Relaxed surfaces of NbTi6N7 (R-3)

Miller indices refer to the conventional cell with roughly a = 8.0 Å, c = 7.4 Å. A slab's termination, or an adsorbate's site, needn't be the most stable one. Unless it was free, the lattice is the bulk crystal's, which may come from another functional.

A (3-2-12) slab (35 N, 5 Nb and 30 Ti atoms), relaxed in r2SCAN:
70
Lattice="6.7383 0 0 -1.3413 9.4289 0 0 0 23.3938" pbc="T T F"
N 3.36 3.354 7.294
N 4.723 0.681 7.411
N 0.668 2.021 7.409
N 6.053 4.674 7.377
N 2.045 6.042 7.375
N 4.683 7.422 7.366
N 0.698 8.791 7.367
Ti -0.003 0.031 7.564
Ti 2.701 1.342 7.56
Ti 5.379 2.707 7.566
Ti 1.361 4.009 7.561
Ti 4.009 5.358 7.552
Nb -0.013 6.733 7.564
Ti 2.73 8.089 7.564
N 6.727 0 9.532
Nb 3.368 3.369 9.541
Ti 4.69 0.675 9.567
N 2.677 1.299 9.575
Ti 0.689 2.011 9.566
N 5.438 2.679 9.583
N 1.302 4.058 9.568
Ti 6.06 4.73 9.56
N 4.056 5.433 9.57
Ti 2.032 6.07 9.552
N 0.008 6.735 9.619
Ti 4.729 7.404 9.553
N 2.706 8.081 9.565
Ti 0.678 8.74 9.561
Nb 0 0 11.697
N 4.674 0.688 11.701
Ti 2.7 1.353 11.719
N 0.699 2.063 11.703
Ti 5.409 2.695 11.721
N 3.371 3.374 11.735
Ti 1.338 4.048 11.69
N -0.671 4.714 11.697
Ti 4.06 5.381 11.704
N 2.026 6.054 11.659
Ti -0.012 6.734 11.673
N 4.698 7.366 11.691
Ti 2.697 8.076 11.675
N 0.723 8.741 11.693
Ti 4.719 0.689 13.833
N 2.692 1.348 13.829
Ti 0.668 2.025 13.841
N 5.39 2.694 13.775
Ti 3.365 3.359 13.841
N 1.341 3.996 13.824
Ti -0.663 4.698 13.834
N 4.095 5.371 13.826
N -0.041 6.75 13.811
Ti 4.708 7.418 13.828
N 2.72 8.13 13.818
Ti 0.707 8.754 13.827
N 0.012 0 13.862
Nb 2.029 6.06 13.853
Ti 2.667 1.34 15.83
Nb 5.41 2.696 15.83
Ti 1.388 4.071 15.841
Ti 4.036 5.42 15.833
Ti 0.018 6.721 15.828
Ti 2.697 8.087 15.834
Ti 5.4 9.397 15.83
N 4.699 0.638 16.027
N 0.714 2.007 16.028
N 3.353 3.387 16.019
N -0.656 4.754 16.017
N 4.729 7.408 15.985
N 0.674 8.748 15.983
N 2.037 6.075 16.1
